Relaxed point defects in MgMoN2 (P63/mmc)

Each is one defect in a periodic cell, named by the atoms that it adds and removes. Nearby atoms may have rearranged, and its site needn't be the most stable one. Unless it was free, the lattice is the bulk crystal's, which may come from another functional.

One N vacancy (Mg24Mo24N47, charge -2, atomic moments summing to 0.9 μB), loosely relaxed in r2SCAN:
95
Lattice="8.7278 5.039 0 0 10.078 0 0 0 10.5266" pbc="T T T"
Mg 4.362 2.523 0.017
Mg 0 5.032 0.02
Mg 2.914 5.048 0.014
Mg 5.824 5.042 0.02
Mg 1.449 7.56 0.017
Mg 4.362 7.56 0.019
Mg 2.899 10.084 0.019
Mg 5.817 10.077 0.019
Mg 7.267 12.59 0.015
Mg 1.466 2.543 0.051
Mg 7.261 7.563 0.059
Mg 8.711 15.097 0.054
N 2.916 1.69 1.316
N 1.477 4.228 1.314
N 4.368 4.204 1.333
N 2.908 6.729 1.331
N 5.806 6.709 1.326
N 1.45 9.232 1.317
N 4.363 9.238 1.334
N 7.277 9.249 1.325
N 5.811 11.751 1.331
N 8.725 11.753 1.334
N 7.256 14.245 1.317
Mo 1.458 0.846 2.594
Mo 0.037 3.392 2.62
Mo 2.908 3.377 2.629
Mo 7.256 5.835 2.627
Mo 1.459 5.885 2.634
Mo 4.364 5.887 2.635
Mo 2.901 8.407 2.632
Mo 5.827 8.389 2.629
Mo 4.354 10.92 2.632
Mo 7.268 10.911 2.635
Mo 5.815 13.428 2.635
Mo 8.709 13.433 2.629
N -0.001 1.681 3.884
N 2.921 1.703 3.934
N 1.485 4.216 3.94
N 4.366 4.206 3.932
N 2.908 6.725 3.931
N 5.792 6.744 3.939
N 1.439 9.216 3.934
N 4.357 9.241 3.925
N 7.24 9.245 3.938
N 5.814 11.753 3.931
N 8.723 11.752 3.931
N 7.273 14.24 3.941
Mg 1.448 2.519 5.221
Mg 4.361 2.526 5.247
Mg 5.825 5.049 5.233
Mg 8.725 5.045 5.22
Mg 1.447 7.558 5.247
Mg 4.36 7.566 5.249
Mg 7.274 7.558 5.217
Mg 2.894 10.086 5.229
Mg 5.81 10.076 5.249
Mg 8.721 10.067 5.232
Mg 2.912 5.043 5.251
Mg 7.271 12.592 5.251
N 1.447 0.843 6.601
N 2.905 3.361 6.604
N 5.813 3.363 6.601
N 1.448 5.88 6.601
N 4.362 5.882 6.602
N 7.273 5.882 6.6
N 2.903 8.402 6.602
N 5.814 8.4 6.607
N 8.723 8.398 6.6
N 4.356 10.921 6.602
N 7.269 10.917 6.602
N 8.723 13.44 6.605
Mo 0 1.681 7.897
Mo 2.901 1.682 7.897
Mo 1.454 4.197 7.896
Mo 4.361 4.203 7.895
Mo 7.271 4.2 7.896
Mo 2.905 6.719 7.894
Mo 5.818 6.72 7.897
Mo 1.45 9.242 7.898
Mo 4.357 9.243 7.896
Mo 7.27 9.237 7.897
Mo 5.816 11.759 7.894
Mo 8.723 11.759 7.895
N 1.439 0.848 9.202
N 2.907 3.363 9.187
N 5.813 3.36 9.186
N 1.45 5.881 9.186
N 4.361 5.881 9.186
N 7.279 5.885 9.196
N 2.906 8.399 9.187
N 5.816 8.398 9.189
N 8.724 8.39 9.197
N 4.36 10.92 9.187
N 7.269 10.919 9.186
N 8.723 13.438 9.188

One interstitial N atom (Mg24Mo24N49, charge -3), loosely relaxed in r2SCAN:
97
Lattice="8.7278 5.039 0 0 10.078 0 0 0 10.5266" pbc="T T T"
Mg 4.396 2.538 0.007
Mg 2.921 5.039 0.035
Mg 5.813 5.051 0.033
Mg 1.455 7.521 0.007
Mg 4.356 7.553 0.035
Mg 7.244 7.576 0.003
Mg 5.819 10.087 0.036
Mg 8.717 10.074 0.033
Mg 7.278 12.585 0.035
N 1.421 0.842 0.598
N 1.454 4.196 1.347
N 4.391 4.225 1.345
N 7.277 4.202 1.345
N 5.786 6.729 1.348
N 7.249 9.263 1.349
N 8.719 11.721 1.345
N 5.852 11.765 1.35
N 2.921 6.685 1.351
N 4.365 9.237 1.352
N 8.455 6.881 1.47
N 1.463 8.933 1.462
N 3.169 11.903 1.457
Mo 1.44 0.842 2.418
Mo 2.951 3.398 2.663
Mo 5.837 3.37 2.659
Mo 1.456 5.859 2.66
Mo 4.365 5.877 2.662
Mo 7.213 5.9 2.667
Mo 2.922 8.343 2.672
Mo 5.803 8.409 2.662
Mo 8.681 8.441 2.671
Mo 4.416 10.933 2.67
Mo 7.273 10.919 2.662
Mo 8.717 13.379 2.662
N 2.916 1.686 3.933
N 8.719 6.723 3.934
N 1.452 9.229 3.933
N 1.455 4.214 3.959
N 4.379 4.214 3.966
N 7.261 4.192 3.957
N 2.917 6.698 3.968
N 5.795 6.724 3.971
N 4.377 9.23 3.963
N 7.257 9.257 3.971
N 8.722 11.736 3.968
N 5.838 11.762 3.966
Mg 0.012 0.007 5.187
Mg 1.455 2.505 5.186
Mg 4.361 2.519 5.24
Mg 1.454 7.56 5.241
Mg 7.274 7.558 5.243
Mg 2.894 10.087 5.185
Mg 0.001 5.038 5.26
Mg 2.908 5.037 5.257
Mg 5.82 5.038 5.258
Mg 4.363 7.561 5.26
Mg 5.815 10.078 5.259
Mg 7.274 12.599 5.256
N 1.455 0.84 6.499
N 2.914 3.374 6.583
N 5.818 3.359 6.603
N 1.454 5.878 6.604
N 4.362 5.88 6.606
N 7.258 5.876 6.583
N 2.917 8.389 6.583
N 5.817 8.399 6.604
N 8.723 8.411 6.583
N 4.376 10.916 6.583
N 7.27 10.918 6.606
N 8.717 13.425 6.583
Mo 0.008 1.675 7.825
Mo 2.909 1.678 7.825
Mo 1.456 9.241 7.824
Mo 1.455 4.198 7.883
Mo 4.371 4.2 7.894
Mo 0.001 6.711 7.894
Mo 2.909 6.715 7.894
Mo 5.815 6.721 7.893
Mo 4.363 9.238 7.885
Mo 7.271 9.24 7.893
Mo 5.821 11.76 7.894
Mo 7.274 14.276 7.881
N 1.461 10.916 8.916
N 2.915 3.359 9.176
N 5.828 3.365 9.189
N 1.454 5.868 9.188
N 4.363 5.88 9.198
N 7.271 5.884 9.174
N 0.003 8.391 9.175
N 2.904 8.398 9.177
N 5.809 8.404 9.188
N 8.724 8.394 9.176
N 4.362 10.922 9.177
N 7.271 10.917 9.198
Mg 1.462 2.629 10.489
Mg 2.989 10.033 10.505
Mg 8.623 15.051 10.475

One interstitial N atom (Mg24Mo24N49, charge -2, atomic moments summing to 0.8 μB), relaxed in r2SCAN:
97
Lattice="8.7278 5.039 0 0 10.078 0 0 0 10.5266" pbc="T T T"
Mg 2.919 5.04 0.026
Mg 5.813 5.049 0.025
Mg 4.357 7.553 0.025
Mg 5.82 10.086 0.026
Mg 8.717 10.075 0.025
Mg 7.277 12.587 0.026
N 1.435 0.843 0.599
N 1.454 4.193 1.348
N 4.388 4.225 1.349
N 7.279 4.203 1.347
N 8.718 11.723 1.349
N 2.919 6.687 1.351
N 5.787 6.729 1.35
N 4.359 9.24 1.352
N 7.249 9.26 1.351
N 5.851 11.765 1.35
N 8.462 6.873 1.473
N 1.459 8.94 1.47
N 3.165 11.903 1.468
Mo 1.448 0.84 2.444
Mo 2.959 3.394 2.666
Mo 5.835 3.369 2.656
Mo 1.455 5.859 2.657
Mo 4.364 5.879 2.659
Mo 7.217 5.906 2.669
Mo 2.912 8.337 2.671
Mo 5.801 8.408 2.658
Mo 8.676 8.433 2.67
Mo 4.418 10.946 2.67
Mo 7.272 10.918 2.659
Mo 8.723 13.376 2.667
N 2.928 1.691 3.926
N 8.712 6.727 3.927
N 1.454 9.216 3.927
N 1.455 4.207 3.953
N 4.381 4.216 3.964
N 7.266 4.195 3.953
N 2.916 6.695 3.966
N 5.794 6.725 3.966
N 4.369 9.235 3.954
N 7.255 9.255 3.967
N 8.721 11.733 3.964
N 5.841 11.763 3.965
Mg 0.007 0.004 5.202
Mg 1.455 2.511 5.201
Mg 2.9 10.083 5.201
Mg 4.368 2.523 5.254
Mg 0 5.036 5.266
Mg 2.908 5.036 5.265
Mg 5.821 5.04 5.265
Mg 1.453 7.552 5.254
Mg 4.361 7.561 5.266
Mg 7.269 7.56 5.255
Mg 5.815 10.078 5.266
Mg 7.274 12.599 5.265
N 1.454 0.84 6.497
N 2.914 3.373 6.584
N 5.819 3.361 6.604
N 1.453 5.877 6.604
N 4.362 5.88 6.607
N 7.259 5.877 6.583
N 2.916 8.388 6.583
N 5.816 8.399 6.604
N 8.722 8.41 6.584
N 4.376 10.917 6.583
N 7.271 10.918 6.607
N 8.718 13.426 6.583
Mo 0.006 1.676 7.827
Mo 2.908 1.678 7.826
Mo 1.455 9.241 7.826
Mo 1.455 4.199 7.883
Mo 4.369 4.201 7.894
Mo 7.273 4.198 7.882
Mo 0.001 6.712 7.894
Mo 2.909 6.714 7.894
Mo 5.815 6.721 7.893
Mo 4.364 9.238 7.883
Mo 7.27 9.24 7.893
Mo 5.822 11.761 7.894
N 1.458 10.917 8.92
N 2.915 3.358 9.174
N 5.826 3.365 9.188
N 1.453 5.869 9.188
N 4.363 5.88 9.197
N 7.271 5.885 9.173
N 0.004 8.393 9.173
N 2.903 8.397 9.174
N 5.808 8.404 9.187
N 8.722 8.395 9.173
N 4.363 10.924 9.174
N 7.271 10.917 9.197
Mg 4.393 2.537 10.524
Mg 1.459 2.628 10.475
Mg 1.454 7.524 10.523
Mg 7.244 7.575 10.52
Mg 2.993 10.031 10.484
Mg 8.629 15.057 10.468

One interstitial Mg atom (Mg25Mo24N48, charge +2), loosely relaxed in r2SCAN:
97
Lattice="8.7278 5.039 0 0 10.078 0 0 0 10.5266" pbc="T T T"
Mg 5.737 5.026 0.006
Mg 2.94 5.119 0.007
Mg 4.416 7.492 0.007
Mg 5.899 10.065 0.007
Mg 8.694 10.157 0.007
Mg 7.219 12.533 0.006
Mg 1.456 0.847 0.458
N 2.912 1.681 1.379
N 4.345 4.196 1.351
N 7.223 4.17 1.365
N 1.455 4.26 1.367
N 2.915 6.738 1.351
N 5.832 6.706 1.351
N 8.727 6.722 1.378
N 1.457 9.239 1.374
N 4.417 9.209 1.365
N 7.291 9.233 1.352
N 5.806 11.744 1.351
N 8.722 11.777 1.35
Mo 5.8 3.351 2.647
Mo 1.453 5.899 2.647
Mo 4.365 5.88 2.644
Mo 5.833 8.389 2.647
Mo 7.273 10.918 2.644
Mo 8.716 13.431 2.65
Mo 0.001 3.377 2.652
Mo 2.91 3.374 2.651
Mo 7.259 5.872 2.651
Mo 2.923 8.393 2.65
Mo 4.376 10.911 2.651
Mo 1.453 0.841 2.804
N 1.456 4.212 3.934
N 4.359 4.203 3.931
N 7.263 4.192 3.932
N 2.915 6.721 3.931
N 5.819 6.714 3.932
N 4.375 9.233 3.934
N 7.278 9.241 3.931
N 5.82 11.752 3.931
N 8.723 11.761 3.931
N 2.932 1.692 3.973
N 8.706 6.732 3.972
N 1.456 9.213 3.972
Mg 1.454 2.532 5.289
Mg 4.368 2.522 5.272
Mg 2.911 5.043 5.265
Mg 5.814 5.04 5.264
Mg 8.716 5.032 5.288
Mg 1.454 7.552 5.272
Mg 4.364 7.555 5.264
Mg 7.267 7.561 5.273
Mg 2.92 10.071 5.289
Mg 5.821 10.078 5.265
Mg 8.724 10.08 5.264
Mg 7.271 12.593 5.264
N 1.451 0.839 6.598
N 2.913 3.364 6.597
N 5.815 3.358 6.593
N 1.451 5.879 6.593
N 4.362 5.879 6.597
N 7.264 5.88 6.597
N 2.909 8.39 6.597
N 5.816 8.397 6.593
N 8.72 8.403 6.597
N 4.369 10.921 6.598
N 7.271 10.916 6.596
N 8.723 13.43 6.596
Mo 2.918 1.684 7.878
Mo 1.455 4.21 7.868
Mo 4.37 4.202 7.883
Mo 2.906 6.709 7.883
Mo 5.814 6.721 7.884
Mo 8.715 6.724 7.877
Mo 1.454 9.223 7.876
Mo 4.373 9.232 7.868
Mo 7.265 9.239 7.883
Mo 5.825 11.761 7.884
Mo 8.727 11.751 7.883
Mo 7.26 14.268 7.868
N 1.45 0.836 9.123
N 2.94 3.388 9.166
N 5.819 3.36 9.182
N 1.452 5.874 9.181
N 4.363 5.879 9.175
N 7.231 5.89 9.166
N 2.917 8.354 9.164
N 5.813 8.399 9.181
N 8.693 8.428 9.165
N 4.402 10.93 9.166
N 7.271 10.917 9.175
N 8.717 13.394 9.165
Mg 1.452 2.978 10.401
Mg 3.296 9.847 10.402
Mg 8.341 14.891 10.4
Mg 4.357 2.516 10.525
Mg 1.453 7.564 10.524
Mg 7.278 7.555 10.524

One interstitial Mo atom (Mg24Mo25N48, charge +4), loosely relaxed in r2SCAN:
97
Lattice="8.7278 5.039 0 0 10.078 0 0 0 10.5266" pbc="T T T"
Mo 0.478 0.635 0.049
Mg 1.66 2.786 0.016
Mg 2.904 5.124 0.009
Mg 4.344 7.59 0.006
Mg 7.223 7.653 0.019
Mg 5.797 9.996 0.004
Mg 4.416 12.625 0.016
Mg 5.575 5.168 0.129
Mg 7.185 12.108 0.106
N 1.401 9.345 1.282
N 2.928 1.712 1.356
N 4.325 4.214 1.387
N 1.465 4.259 1.375
N 0.001 6.732 1.35
N 2.904 6.756 1.354
N 5.812 6.763 1.371
N 4.373 9.246 1.362
N 7.273 9.277 1.37
N 5.768 11.736 1.397
N 7.147 4.201 1.466
N 8.673 6.849 1.45
Mo 1.455 5.916 2.645
Mo 2.904 8.419 2.626
Mo 8.697 13.463 2.644
Mo 1.453 0.879 2.668
Mo 2.907 3.392 2.663
Mo 5.781 3.369 2.697
Mo 4.347 5.912 2.664
Mo 7.232 5.907 2.691
Mo 5.811 8.424 2.657
Mo 8.72 8.464 2.677
Mo 4.354 10.934 2.659
Mo 7.265 10.932 2.671
N 2.909 1.7 3.931
N 1.462 4.235 3.943
N 0.004 6.747 3.921
N 5.806 6.749 3.95
N 2.908 6.756 3.925
N 4.35 9.248 3.929
N 1.456 9.259 3.903
N 7.272 9.262 3.948
N 0.001 1.715 3.956
N 4.348 4.226 3.953
N 7.265 4.216 3.961
N 5.808 11.758 3.951
Mg 1.48 7.568 5.245
Mg 0.029 0.016 5.25
Mg 1.482 2.54 5.273
Mg 0.025 5.051 5.269
Mg 2.934 5.057 5.275
Mg 5.831 5.057 5.275
Mg 4.383 7.57 5.273
Mg 7.292 7.572 5.277
Mg 2.934 10.086 5.262
Mg 5.835 10.08 5.275
Mg 4.388 12.61 5.277
Mg 7.291 12.593 5.253
N 0.056 8.381 6.54
N 0.049 3.356 6.621
N 2.968 3.379 6.612
N 1.507 5.867 6.595
N 4.413 5.888 6.626
N 7.317 5.903 6.601
N 2.962 8.395 6.594
N 5.855 8.384 6.617
N 1.515 10.929 6.586
N 4.421 10.921 6.605
N 7.307 10.893 6.597
N 5.854 13.433 6.597
Mo 0.052 6.68 7.845
Mo 1.524 9.211 7.845
Mo 7.34 14.259 7.772
Mo 0.065 1.685 7.877
Mo 1.513 4.203 7.891
Mo 4.427 4.214 7.907
Mo 2.951 6.722 7.891
Mo 5.858 6.724 7.912
Mo 4.413 9.238 7.89
Mo 7.32 9.215 7.891
Mo 5.88 11.748 7.892
Mo 3.007 11.781 7.869
N 0.075 8.294 9.061
N 1.64 10.924 9.095
N 0.06 3.351 9.198
N 3.001 3.397 9.177
N 1.488 5.88 9.168
N 4.389 5.906 9.186
N 7.433 5.865 9.241
N 2.94 8.411 9.177
N 5.843 8.389 9.186
N 7.319 10.841 9.153
N 4.438 10.933 9.175
N 5.941 13.447 9.221
Mg 7.575 14.196 10.185
Mg 0.057 5.012 10.524
Mg 1.446 7.581 10.504
Mg 3.094 10.082 10.521

N in place of one Mg atom (Mg23Mo24N49, charge -2, atomic moments summing to 0.8 μB), loosely relaxed in r2SCAN:
96
Lattice="8.7278 5.039 0 0 10.078 0 0 0 10.5266" pbc="T T T"
Mg 1.404 2.429 0.001
Mg 0.007 5.03 0.001
Mg 7.334 7.434 0.004
Mg 4.354 7.574 0.001
Mg 1.37 7.681 0.01
Mg 2.803 10.082 0.004
N 7.642 4.446 0.33
N 2.913 1.682 1.337
N 1.466 4.2 1.336
N 4.408 4.21 1.329
N 2.92 6.729 1.342
N 5.851 6.706 1.349
N 4.373 9.248 1.337
N 7.289 9.241 1.339
N 5.849 11.791 1.329
N 0.012 1.725 1.431
N 0.007 6.754 1.352
N 1.501 9.223 1.437
N 7.393 14.319 1.585
Mo 2.926 3.368 2.627
Mo 1.47 5.886 2.635
Mo 4.388 5.882 2.633
Mo 5.835 8.407 2.632
Mo 4.38 10.929 2.628
Mo 7.287 10.934 2.633
Mo 1.466 0.848 2.651
Mo 0.02 3.38 2.658
Mo 5.821 3.362 2.688
Mo 7.313 5.938 2.722
Mo 0.078 8.403 2.738
Mo 2.942 8.405 2.661
N 2.933 1.693 3.929
N 1.481 4.21 3.931
N 4.361 4.214 3.937
N 2.931 6.715 3.932
N 4.393 9.254 3.931
N 7.282 9.254 3.932
N 5.83 11.747 3.938
N 0.036 1.717 3.981
N 7.292 4.21 3.996
N 0.025 6.691 3.955
N 5.815 6.749 3.951
N 1.512 9.253 3.986
Mg 0.016 0.01 5.285
Mg 1.47 2.528 5.273
Mg 4.369 2.524 5.258
Mg 0.008 5.035 5.266
Mg 2.914 5.043 5.26
Mg 5.82 5.047 5.268
Mg 1.472 7.555 5.276
Mg 4.364 7.569 5.265
Mg 7.279 7.577 5.274
Mg 2.926 10.089 5.274
Mg 5.826 10.083 5.26
Mg 7.28 12.596 5.269
N 1.46 0.845 6.589
N 0.002 3.364 6.599
N 2.905 3.364 6.587
N 5.805 3.356 6.574
N 1.463 5.866 6.586
N 4.343 5.883 6.581
N 7.267 5.894 6.561
N 0.006 8.392 6.563
N 2.91 8.403 6.599
N 5.808 8.419 6.585
N 4.364 10.916 6.587
N 7.265 10.903 6.582
Mo 0.005 6.703 7.849
Mo 5.801 6.738 7.845
Mo 2.909 1.681 7.878
Mo 1.455 4.194 7.895
Mo 4.352 4.195 7.873
Mo 7.274 4.202 7.856
Mo 2.895 6.724 7.891
Mo 8.723 6.713 7.885
Mo 1.445 9.238 7.888
Mo 4.354 9.244 7.895
Mo 7.268 9.23 7.891
Mo 5.808 11.754 7.873
N 1.47 0.851 9.132
N 5.79 3.345 9.134
N 7.215 5.933 9.052
N 0.01 8.329 9.062
N 2.902 3.357 9.189
N 1.444 5.886 9.186
N 4.344 5.892 9.171
N 2.894 8.405 9.196
N 5.815 8.392 9.185
N 8.723 8.389 9.194
N 4.356 10.917 9.189
N 7.271 10.905 9.174
Mg 5.785 5.066 10.409
Mg 7.276 12.575 10.418
Mg 4.36 2.52 10.522
Mg 2.89 5.05 10.524
Mg 5.818 10.062 10.524

Mg in place of one N atom (Mg25Mo24N47, charge -3), loosely relaxed in r2SCAN:
96
Lattice="8.7278 5.039 0 0 10.078 0 0 0 10.5266" pbc="T T T"
Mg 2.946 5.071 0.011
Mg 5.854 5.063 0.03
Mg 1.464 7.515 0.011
Mg 4.322 7.576 0.015
Mg 8.725 10.036 0.03
Mg 2.868 10.102 0.034
Mg 5.782 10.106 0.015
Mg 7.264 12.55 0.011
Mg 4.405 12.611 0.011
Mg 0.034 1.653 1.114
N 2.925 1.691 1.334
N 1.476 4.215 1.325
N 4.375 4.204 1.33
N 0.001 6.707 1.331
N 2.91 6.719 1.321
N 5.794 6.729 1.329
N 1.452 9.219 1.334
N 4.355 9.243 1.335
N 7.252 9.255 1.329
N 5.818 11.758 1.321
N 7.27 14.252 1.325
Mo 2.924 3.366 2.637
Mo 1.47 5.881 2.633
Mo 4.352 5.89 2.635
Mo 0.002 8.383 2.638
Mo 2.903 8.382 2.638
Mo 5.811 8.403 2.641
Mo 4.375 10.931 2.638
Mo 7.258 10.923 2.635
Mo 5.824 13.423 2.633
Mo 7.199 5.839 2.715
Mo 8.726 8.481 2.711
Mo 1.538 10.87 2.739
N 4.38 4.208 3.928
N 0.001 6.701 3.928
N 2.908 6.716 3.933
N 4.351 9.246 3.931
N 5.82 11.761 3.933
N 0 1.68 3.971
N 2.974 1.726 3.962
N 1.519 4.226 3.957
N 5.76 6.761 3.962
N 1.448 9.159 3.963
N 7.209 9.268 3.961
N 7.283 14.207 3.959
Mg 1.458 2.521 5.234
Mg -0.001 5.026 5.225
Mg 2.925 5.04 5.246
Mg 5.829 5.046 5.225
Mg 4.352 7.572 5.247
Mg 7.271 7.561 5.233
Mg 0.001 10.074 5.234
Mg 2.9 10.084 5.229
Mg 5.801 10.082 5.247
Mg 7.28 12.583 5.247
Mg 4.376 2.534 5.251
Mg 1.448 7.541 5.252
N 2.922 3.365 6.582
N 5.823 3.362 6.584
N 1.455 5.873 6.584
N 4.364 5.883 6.583
N 7.262 5.874 6.573
N 0.001 8.384 6.582
N 2.903 8.397 6.585
N 5.805 8.406 6.582
N 8.726 8.41 6.575
N 1.461 10.914 6.569
N 4.362 10.924 6.585
N 7.269 10.914 6.583
Mo 1.46 4.196 7.863
Mo 4.386 4.212 7.872
Mo 0 6.693 7.872
Mo 2.909 6.718 7.884
Mo 5.816 6.724 7.867
Mo 8.725 6.719 7.869
Mo 1.459 9.247 7.87
Mo 4.349 9.247 7.879
Mo 7.266 9.239 7.867
Mo 2.902 11.75 7.87
Mo 5.822 11.759 7.884
Mo 7.278 14.276 7.864
N 2.981 3.399 9.147
N 0.002 8.314 9.147
N 1.418 0.861 9.224
N 5.832 3.371 9.175
N 1.452 5.862 9.175
N 4.379 5.887 9.18
N 7.286 5.889 9.188
N 2.897 8.404 9.187
N 5.754 8.436 9.152
N 8.726 8.384 9.186
N 4.353 10.926 9.187
N 7.273 10.9 9.181
Mg 1.675 2.664 10.388
Mg 7.058 7.684 10.406
Mg 8.714 14.85 10.385

Mg in place of one N atom (Mg25Mo24N47, charge +2, atomic moments summing to 0.8 μB), loosely relaxed in r2SCAN:
96
Lattice="8.7278 5.039 0 0 10.078 0 0 0 10.5266" pbc="T T T"
Mg 0.002 5.017 0.021
Mg 5.838 5.049 0.021
Mg 2.98 5.115 0.013
Mg 1.482 7.467 0.014
Mg 4.266 7.581 0.012
Mg 2.886 10.092 0.018
Mg 5.75 10.151 0.012
Mg 7.241 12.498 0.013
Mg 4.456 12.621 0.014
Mg 8.719 6.721 0.301
N 1.487 4.23 1.348
N 7.262 14.234 1.348
N 2.917 1.689 1.351
N 4.369 4.201 1.355
N 0.001 6.714 1.354
N 2.911 6.724 1.361
N 5.813 6.722 1.35
N 1.45 9.229 1.351
N 4.36 9.241 1.351
N 7.269 9.239 1.351
N 5.815 11.753 1.361
Mo 0.03 3.383 2.649
Mo 7.263 5.842 2.649
Mo 4.367 5.883 2.648
Mo 2.91 8.401 2.646
Mo 1.459 10.919 2.644
Mo 4.362 10.917 2.646
Mo 7.273 10.914 2.648
Mo 2.912 3.366 2.656
Mo 1.461 5.883 2.65
Mo 5.82 8.396 2.651
Mo 5.817 13.428 2.651
Mo 8.723 13.432 2.655
N 0.003 1.679 3.914
N 2.905 1.677 3.939
N 1.468 4.202 3.946
N 4.371 4.201 3.936
N 0.002 6.713 3.935
N 2.913 6.721 3.936
N 5.817 6.728 3.938
N 1.455 9.243 3.938
N 4.362 9.24 3.929
N 7.267 9.235 3.937
N 5.819 11.753 3.936
N 7.278 14.263 3.946
Mg -0.001 0.005 5.274
Mg 1.45 2.518 5.275
Mg 4.365 2.523 5.269
Mg 2.916 5.041 5.271
Mg 5.828 5.047 5.27
Mg 1.452 7.556 5.269
Mg 4.362 7.562 5.267
Mg 7.277 7.557 5.266
Mg 2.901 10.083 5.273
Mg 5.815 10.077 5.267
Mg 8.725 10.066 5.27
Mg 7.274 12.591 5.271
N 1.444 0.845 6.645
N 2.914 3.364 6.61
N 1.457 5.862 6.608
N 4.375 5.892 6.608
N 7.278 5.884 6.642
N 2.889 8.405 6.607
N 5.807 8.404 6.608
N 8.725 8.391 6.642
N 4.348 10.932 6.607
N 7.267 10.901 6.608
N 5.833 13.443 6.608
N 8.726 13.43 6.609
Mo 2.913 1.695 7.91
Mo 1.47 4.197 7.908
Mo 4.396 4.218 7.883
Mo 0 6.681 7.882
Mo 2.907 6.72 7.895
Mo 5.81 6.735 7.907
Mo 8.725 6.719 7.925
Mo 1.444 9.227 7.91
Mo 7.254 9.237 7.907
Mo 4.326 9.26 7.881
Mo 5.817 11.758 7.895
Mo 7.281 14.264 7.907
N 3.018 3.424 9.145
N 5.699 8.467 9.142
N 8.726 13.309 9.145
N 1.463 5.856 9.187
N 4.379 5.9 9.188
N 2.881 8.403 9.189
N 4.345 10.94 9.189
N 7.262 10.893 9.188
N 5.842 13.441 9.187
N 1.388 0.877 9.299
N 7.328 5.913 9.295
N 8.725 8.332 9.295
Mg 1.872 2.779 10.5
Mg 6.84 7.808 10.488
Mg 8.711 14.622 10.5

Mg in place of one N atom (Mg25Mo24N47, charge -2, atomic moments summing to 0.7 μB), loosely relaxed in r2SCAN:
96
Lattice="8.7278 5.039 0 0 10.078 0 0 0 10.5266" pbc="T T T"
Mg 2.948 5.076 0.015
Mg 5.85 5.058 0.031
Mg 1.467 7.507 0.016
Mg 4.313 7.575 0.017
Mg 8.727 10.04 0.031
Mg 2.875 10.097 0.032
Mg 5.779 10.114 0.017
Mg 7.261 12.545 0.015
Mg 4.414 12.612 0.016
Mg 0.009 1.673 1.07
N 1.479 4.217 1.323
N 4.374 4.205 1.332
N 0.001 6.707 1.332
N 2.91 6.718 1.327
N 5.79 6.73 1.325
N 1.457 9.21 1.326
N 4.356 9.243 1.336
N 7.249 9.257 1.326
N 2.935 11.77 1.326
N 5.819 11.757 1.327
N 7.269 14.247 1.323
Mo 2.923 3.366 2.636
Mo 1.466 5.878 2.635
Mo 4.357 5.888 2.636
Mo 0.001 8.384 2.637
Mo 2.905 8.385 2.638
Mo 5.81 8.403 2.641
Mo 4.373 10.929 2.638
Mo 7.262 10.919 2.636
Mo 5.825 13.427 2.635
Mo 7.197 5.836 2.701
Mo 8.727 8.488 2.702
Mo 1.53 10.874 2.705
N 4.378 4.206 3.928
N 0.001 6.703 3.928
N 2.91 6.716 3.931
N 4.353 9.245 3.93
N 5.821 11.759 3.931
N 0.001 1.68 3.952
N 2.964 1.721 3.955
N 1.518 4.223 3.955
N 5.765 6.758 3.959
N 1.447 9.17 3.955
N 7.212 9.266 3.958
N 7.284 14.211 3.956
Mg 1.456 2.52 5.231
Mg 4.375 2.532 5.245
Mg 0 5.025 5.226
Mg 2.925 5.041 5.245
Mg 5.83 5.046 5.226
Mg 1.449 7.543 5.245
Mg 4.354 7.57 5.246
Mg 7.272 7.56 5.232
Mg 0.001 10.077 5.23
Mg 2.898 10.084 5.227
Mg 5.803 10.081 5.246
Mg 7.279 12.583 5.245
N -0.001 3.367 6.59
N 2.92 3.366 6.588
N 5.822 3.361 6.588
N 1.455 5.874 6.588
N 4.366 5.883 6.589
N 7.267 5.876 6.59
N 2.902 8.399 6.589
N 5.805 8.406 6.589
N 1.459 10.915 6.591
N 4.359 10.924 6.589
N 7.271 10.913 6.589
N 8.727 13.425 6.588
Mo 0 1.68 7.882
Mo 2.916 1.684 7.873
Mo 1.464 4.201 7.871
Mo 4.383 4.21 7.875
Mo 0.001 6.697 7.875
Mo 2.91 6.718 7.884
Mo 5.813 6.725 7.873
Mo 1.455 9.229 7.874
Mo 4.344 9.25 7.877
Mo 7.264 9.24 7.873
Mo 5.82 11.757 7.884
Mo 7.276 14.268 7.871
N 2.984 3.401 9.144
N 0.001 8.312 9.144
N 5.745 8.441 9.146
N 1.432 0.853 9.208
N -0.001 3.34 9.199
N 1.456 5.864 9.176
N 4.375 5.887 9.176
N 7.29 5.889 9.199
N 2.895 8.402 9.178
N 4.353 10.928 9.178
N 7.271 10.903 9.176
N 5.831 13.443 9.176
Mg 1.705 2.669 10.405
Mg 7.023 7.703 10.412
Mg 8.724 14.825 10.405
